Relaxed structures from a DFT study of these cases:
- WF6 adsorbed on a full inhibitor layer of acetylacetone (enol) (bound by Hacac → C5H7O2* + ½ H2; 3.4 per nm²) on bare TiN(100)
- the reaction WF6 → WF5* + F* at a full inhibitor layer of acetylacetone (enol) (bound by Hacac → C5H7O2* + ½ H2; 3.4 per nm²) on bare TiN(100)
- WF6 adsorbed on a full inhibitor layer of acetylacetone (enol) (bound by Hacac → C5H7O2* + ½ H2; 3.4 per nm²), less one molecule per cell, on bare TiN(100)
- the reaction WF6 → WF5* + F* at a full inhibitor layer of acetylacetone (enol) (bound by Hacac → C5H7O2* + ½ H2; 3.4 per nm²), less one molecule per cell, on bare TiN(100)
- the reaction WF6 → WF6* (between the inhibitors) at a full inhibitor layer of acetylacetone (enol) (bound by Hacac → C5H7O2* + ½ H2; 3.4 per nm²), less one molecule per cell, on bare TiN(100)
- the reaction [C5H7O2]* + WF6 → F* + [C5H7O2]WF5* at a full inhibitor layer of acetylacetone (enol) (bound by Hacac → C5H7O2* + ½ H2; 3.4 per nm²), less one molecule per cell, on bare TiN(100)

They can include metastable forms and reference structures, such as a clean host or a free molecule. Learned potentials proposed many of the starting structures, and made any amorphous part.

A slab (C25F6H35N80O10Ti80W), relaxed in r2SCAN+rVV10 with the first 80 atoms held:
237
Lattice="13.3585 0 0 0 13.3585 0 0 0 27.5" pbc="T T F"
N 0 0 6
N 6.679 0 6
Ti 4.676 0.668 6
Ti 11.355 0.668 6
N 2.672 1.336 6
N 9.351 1.336 6
Ti 0.668 2.004 6
Ti 7.347 2.004 6
N 5.343 2.672 6
N 12.023 2.672 6
Ti 3.34 3.34 6
Ti 10.019 3.34 6
N 1.336 4.008 6
N 8.015 4.008 6
Ti 6.011 4.676 6
Ti 12.691 4.676 6
N 4.008 5.343 6
N 10.687 5.343 6
Ti 2.004 6.011 6
Ti 8.683 6.011 6
N 0 6.679 6
N 6.679 6.679 6
Ti 4.676 7.347 6
Ti 11.355 7.347 6
N 2.672 8.015 6
N 9.351 8.015 6
Ti 0.668 8.683 6
Ti 7.347 8.683 6
N 5.343 9.351 6
N 12.023 9.351 6
Ti 3.34 10.019 6
Ti 10.019 10.019 6
N 1.336 10.687 6
N 8.015 10.687 6
Ti 6.011 11.355 6
Ti 12.691 11.355 6
N 4.008 12.023 6
N 10.687 12.023 6
Ti 2.004 12.691 6
Ti 8.683 12.691 6
Ti 0 0 8.112
Ti 6.679 0 8.112
N 4.676 0.668 8.112
N 11.355 0.668 8.112
Ti 2.672 1.336 8.112
Ti 9.351 1.336 8.112
N 0.668 2.004 8.112
N 7.347 2.004 8.112
Ti 5.343 2.672 8.112
Ti 12.023 2.672 8.112
N 3.34 3.34 8.112
N 10.019 3.34 8.112
Ti 1.336 4.008 8.112
Ti 8.015 4.008 8.112
N 6.011 4.676 8.112
N 12.691 4.676 8.112
Ti 4.008 5.343 8.112
Ti 10.687 5.343 8.112
N 2.004 6.011 8.112
N 8.683 6.011 8.112
Ti 0 6.679 8.112
Ti 6.679 6.679 8.112
N 4.676 7.347 8.112
N 11.355 7.347 8.112
Ti 2.672 8.015 8.112
Ti 9.351 8.015 8.112
N 0.668 8.683 8.112
N 7.347 8.683 8.112
Ti 5.343 9.351 8.112
Ti 12.023 9.351 8.112
N 3.34 10.019 8.112
N 10.019 10.019 8.112
Ti 1.336 10.687 8.112
Ti 8.015 10.687 8.112
N 6.011 11.355 8.112
N 12.691 11.355 8.112
Ti 4.008 12.023 8.112
Ti 10.687 12.023 8.112
N 2.004 12.691 8.112
N 8.683 12.691 8.112
N -0.001 0.001 10.239
Ti 11.318 0.649 10.222
Ti 4.648 0.667 10.218
Ti 0.7 2.01 10.218
Ti 7.377 2.004 10.238
N 5.346 2.676 10.242
N 12.024 2.667 10.233
Ti 3.312 3.33 10.235
Ti 10.001 3.345 10.218
Ti 6.027 4.694 10.227
Ti 12.703 4.694 10.214
N 4.007 5.349 10.245
N 10.691 5.338 10.246
Ti 1.99 6.016 10.234
Ti 8.693 6.01 10.209
N 6.672 6.681 10.226
Ti 11.358 7.328 10.223
Ti 4.663 7.391 10.231
Ti 0.694 8.676 10.235
Ti 7.331 8.666 10.221
N 12.028 9.343 10.242
Ti 3.347 10.024 10.247
Ti 10.021 10.021 10.228
N 8.014 10.685 10.236
Ti 5.988 11.329 10.221
Ti 12.691 11.35 10.228
Ti 2.027 12.683 10.228
Ti 8.71 12.701 10.219
N 6.679 13.356 10.233
N 2.672 1.334 10.263
N 9.351 1.341 10.266
N 1.332 4.012 10.265
N 8.012 4.011 10.26
N 0 6.685 10.266
N 2.672 8.018 10.274
N 9.352 8.014 10.27
N 5.343 9.353 10.276
N 1.34 10.686 10.269
N 4.012 12.023 10.267
N 10.691 12.014 10.259
Ti 6.701 0.014 12.212
Ti 5.348 2.677 12.226
Ti 12.015 2.663 12.199
Ti 4.005 5.334 12.23
N 8.678 6.009 12.236
Ti 12.016 9.36 12.225
Ti 8.027 10.666 12.211
Ti 13.354 13.349 12.215
N 4.698 0.692 12.289
N 11.378 0.673 12.325
N 0.652 1.99 12.321
N 10.026 3.331 12.296
Ti 8.015 4.023 12.334
N 5.998 4.673 12.334
N 12.675 4.661 12.271
N 2.017 6.006 12.31
Ti 6.655 6.696 12.29
N 4.673 7.342 12.331
N 11.344 7.353 12.315
N 0.649 8.69 12.298
N 7.36 8.699 12.296
N 3.361 10.028 12.318
N 6.036 11.355 12.307
N 12.689 11.355 12.332
N 1.995 12.7 12.312
N 8.667 12.678 12.31
Ti 2.665 1.333 12.414
Ti 9.354 1.338 12.439
N 7.332 2.01 12.378
N 3.355 3.351 12.369
Ti 1.333 3.997 12.417
Ti 10.702 5.327 12.437
Ti 0.004 6.678 12.422
Ti 2.674 8.028 12.446
Ti 9.356 7.974 12.358
N 10.012 9.992 12.353
Ti 1.335 10.705 12.429
Ti 4.024 12.031 12.391
Ti 10.68 12.027 12.421
Ti 5.356 9.361 12.594
F 10.668 5.232 14.236
O 6.752 6.794 14.342
O 1.375 10.717 14.349
O 9.443 1.274 14.387
O 2.664 1.377 14.447
O 1.045 4.113 14.369
O 13.298 6.683 14.378
F 9.183 7.448 14.439
O 2.536 8.071 14.39
O 5.433 9.323 14.438
O 10.624 12.031 14.373
O 4.229 12.367 14.368
F 8.106 4.568 14.476
H 7.149 13.289 14.584
H 4.203 5.508 14.837
H 12.161 2.295 14.856
H 6.591 11.614 14.903
H 5.641 4.45 15.019
C 5.034 13.096 15.033
H 0.465 1.803 15.234
C 0.121 3.927 15.24
C 6.469 12.657 15.185
C 3.441 1.605 15.429
C 5.117 5.314 15.426
C 13.036 2.512 15.49
C 12.789 6.288 15.477
C 5.981 6.544 15.468
C 4.652 0.932 15.649
C 9.698 1.191 15.632
C 2.163 8.157 15.6
C 1.456 10.564 15.609
C 10.551 12.189 15.632
W 8.095 6.185 15.65
H 11.201 7.655 15.689
C 5.288 8.967 15.713
H 2.136 6.037 15.813
H 2.788 3.589 15.87
C 12.853 4.961 15.925
H 9.961 3.273 15.982
H 11.838 10.551 16.095
H 0.296 12.286 16.123
C 5.467 7.712 16.173
C 1.729 9.343 16.22
H 4.209 10.749 16.209
H 2.038 12.508 16.182
H 6.819 12.817 16.207
C 10.171 0.026 16.256
C 12.071 7.33 16.267
H 10.129 10.217 16.308
H 5.326 1.351 16.387
C 9.441 2.425 16.435
C 3.027 2.668 16.403
H 8.38 2.687 16.393
H 4.784 5.072 16.435
C 2.251 6.918 16.442
H 12.735 8.191 16.386
C 1.233 11.805 16.421
H 12.688 2.37 16.514
F 9.699 5.684 16.527
C 10.9 10.981 16.454
H 12.196 4.702 16.745
F 8.128 7.691 16.737
C 4.942 10.081 16.657
H 2.109 2.348 16.905
F 7.453 4.939 16.937
H 3.232 6.881 16.917
H 5.838 10.662 16.893
H 3.79 2.848 17.157
H 1.493 6.913 17.225
H 11.728 6.968 17.232
H 5.301 7.559 17.234
H 10.245 0.054 17.335
H 1.626 9.304 17.297
H 9.741 2.321 17.476
H 10.977 11.202 17.517
H 1.224 11.612 17.492
H 4.548 9.684 17.591

A slab (C25F6H35N80O10Ti80W, net moment 0.9 μB), relaxed in r2SCAN+rVV10 with the first 80 atoms held:
237
Lattice="13.3585 0 0 0 13.3585 0 0 0 27.5" pbc="T T F"
N 0 0 6
N 6.679 0 6
Ti 4.676 0.668 6
Ti 11.355 0.668 6
N 2.672 1.336 6
N 9.351 1.336 6
Ti 0.668 2.004 6
Ti 7.347 2.004 6
N 5.343 2.672 6
N 12.023 2.672 6
Ti 3.34 3.34 6
Ti 10.019 3.34 6
N 1.336 4.008 6
N 8.015 4.008 6
Ti 6.011 4.676 6
Ti 12.691 4.676 6
N 4.008 5.343 6
N 10.687 5.343 6
Ti 2.004 6.011 6
Ti 8.683 6.011 6
N 0 6.679 6
N 6.679 6.679 6
Ti 4.676 7.347 6
Ti 11.355 7.347 6
N 2.672 8.015 6
N 9.351 8.015 6
Ti 0.668 8.683 6
Ti 7.347 8.683 6
N 5.343 9.351 6
N 12.023 9.351 6
Ti 3.34 10.019 6
Ti 10.019 10.019 6
N 1.336 10.687 6
N 8.015 10.687 6
Ti 6.011 11.355 6
Ti 12.691 11.355 6
N 4.008 12.023 6
N 10.687 12.023 6
Ti 2.004 12.691 6
Ti 8.683 12.691 6
Ti 0 0 8.112
Ti 6.679 0 8.112
N 4.676 0.668 8.112
N 11.355 0.668 8.112
Ti 2.672 1.336 8.112
Ti 9.351 1.336 8.112
N 0.668 2.004 8.112
N 7.347 2.004 8.112
Ti 5.343 2.672 8.112
Ti 12.023 2.672 8.112
N 3.34 3.34 8.112
N 10.019 3.34 8.112
Ti 1.336 4.008 8.112
Ti 8.015 4.008 8.112
N 6.011 4.676 8.112
N 12.691 4.676 8.112
Ti 4.008 5.343 8.112
Ti 10.687 5.343 8.112
N 2.004 6.011 8.112
N 8.683 6.011 8.112
Ti 0 6.679 8.112
Ti 6.679 6.679 8.112
N 4.676 7.347 8.112
N 11.355 7.347 8.112
Ti 2.672 8.015 8.112
Ti 9.351 8.015 8.112
N 0.668 8.683 8.112
N 7.347 8.683 8.112
Ti 5.343 9.351 8.112
Ti 12.023 9.351 8.112
N 3.34 10.019 8.112
N 10.019 10.019 8.112
Ti 1.336 10.687 8.112
Ti 8.015 10.687 8.112
N 6.011 11.355 8.112
N 12.691 11.355 8.112
Ti 4.008 12.023 8.112
Ti 10.687 12.023 8.112
N 2.004 12.691 8.112
N 8.683 12.691 8.112
N 0 0.002 10.239
Ti 11.317 0.649 10.221
Ti 4.648 0.667 10.219
Ti 0.702 2.01 10.217
Ti 7.378 2.009 10.236
N 5.346 2.675 10.242
N 12.023 2.668 10.233
Ti 3.311 3.332 10.237
Ti 9.995 3.346 10.217
Ti 6.031 4.691 10.223
Ti 12.703 4.694 10.214
N 4.007 5.349 10.247
N 10.69 5.338 10.246
Ti 1.989 6.016 10.234
Ti 8.692 6.01 10.212
N 6.672 6.681 10.228
Ti 11.353 7.33 10.222
Ti 4.663 7.391 10.23
Ti 0.694 8.676 10.235
Ti 7.335 8.665 10.219
N 12.028 9.343 10.241
Ti 3.347 10.024 10.246
Ti 10.02 10.018 10.227
N 8.013 10.685 10.235
Ti 5.987 11.327 10.22
Ti 12.69 11.351 10.228
Ti 2.027 12.683 10.228
Ti 8.71 12.702 10.219
N 6.679 13.356 10.234
N 2.672 1.334 10.263
N 9.351 1.341 10.266
N 1.332 4.013 10.266
N 8.012 4.012 10.266
N 13.357 6.686 10.266
N 2.672 8.018 10.273
N 9.351 8.014 10.274
N 5.343 9.352 10.272
N 1.339 10.686 10.269
N 4.012 12.023 10.267
N 10.691 12.013 10.26
Ti 6.701 0.012 12.212
Ti 5.349 2.676 12.226
Ti 12.016 2.662 12.199
Ti 4.003 5.334 12.235
N 8.68 6.011 12.236
Ti 12.015 9.359 12.224
Ti 8.027 10.665 12.209
Ti 13.355 13.349 12.214
N 4.698 0.691 12.289
N 11.379 0.673 12.324
N 0.652 1.99 12.322
N 10.025 3.329 12.296
N 5.997 4.674 12.32
N 12.674 4.662 12.271
N 2.016 6.006 12.31
Ti 6.654 6.696 12.298
N 4.674 7.343 12.328
N 11.345 7.355 12.309
N 0.648 8.69 12.298
N 7.359 8.7 12.29
N 3.361 10.029 12.316
N 10.011 9.992 12.348
N 6.036 11.355 12.306
N 12.689 11.355 12.332
N 1.995 12.699 12.312
N 8.666 12.677 12.308
Ti 2.666 1.333 12.415
Ti 9.352 1.34 12.442
N 7.332 2.01 12.377
N 3.355 3.351 12.369
Ti 1.332 3.997 12.419
Ti 8.012 4.025 12.385
Ti 10.7 5.328 12.433
Ti 0.006 6.678 12.423
Ti 2.674 8.028 12.445
Ti 9.356 7.977 12.412
Ti 1.334 10.705 12.43
Ti 4.024 12.03 12.393
Ti 10.681 12.029 12.422
Ti 5.356 9.36 12.61
F 10.654 5.247 14.229
O 6.759 6.79 14.321
O 1.376 10.713 14.348
O 9.446 1.264 14.383
O 2.666 1.372 14.445
O 1.042 4.109 14.369
F 8.051 4.461 14.402
O 13.296 6.68 14.376
F 9.214 7.553 14.383
O 2.535 8.073 14.387
O 5.425 9.309 14.439
O 10.617 12.026 14.37
O 4.227 12.36 14.368
H 7.147 13.275 14.588
H 4.207 5.5 14.764
H 12.164 2.28 14.857
H 6.587 11.602 14.91
H 5.64 4.434 14.987
C 5.032 13.088 15.034
H 0.471 1.802 15.239
C 0.115 3.923 15.237
C 6.466 12.645 15.189
C 3.444 1.601 15.427
C 5.109 5.301 15.375
C 5.983 6.52 15.447
C 13.038 2.506 15.491
C 12.775 6.283 15.47
C 4.653 0.926 15.648
C 9.681 1.176 15.633
W 8.095 6.166 15.64
C 2.16 8.152 15.596
C 1.44 10.555 15.609
C 10.509 12.165 15.629
H 11.172 7.634 15.665
C 5.286 8.944 15.716
H 2.146 6.032 15.799
H 2.781 3.582 15.865
C 12.839 4.955 15.916
H 9.966 3.253 15.992
H 11.77 10.515 16.111
H 0.257 12.264 16.107
C 5.467 7.684 16.16
C 1.718 9.334 16.218
H 4.218 10.728 16.233
H 1.996 12.5 16.206
H 6.814 12.806 16.211
C 10.128 0 16.256
C 12.042 7.321 16.25
H 10.054 10.183 16.254
H 5.33 1.346 16.382
C 9.429 2.409 16.435
C 3.032 2.666 16.4
H 8.375 2.694 16.375
H 4.747 5.06 16.375
C 2.249 6.91 16.433
H 12.696 8.188 16.371
C 10.82 10.943 16.442
C 1.191 11.79 16.423
H 12.689 2.366 16.515
F 9.694 5.641 16.509
H 12.175 4.695 16.729
F 8.148 7.731 16.678
C 4.956 10.055 16.667
H 2.122 2.341 16.912
F 7.459 4.839 16.878
H 3.226 6.878 16.918
H 5.855 10.633 16.899
H 3.802 2.854 17.145
H 1.483 6.897 17.208
H 11.694 6.958 17.213
H 5.31 7.525 17.222
H 10.181 0.018 17.337
H 1.606 9.29 17.295
H 9.711 2.297 17.48
H 10.858 11.146 17.511
H 1.16 11.59 17.493
H 4.572 9.653 17.604
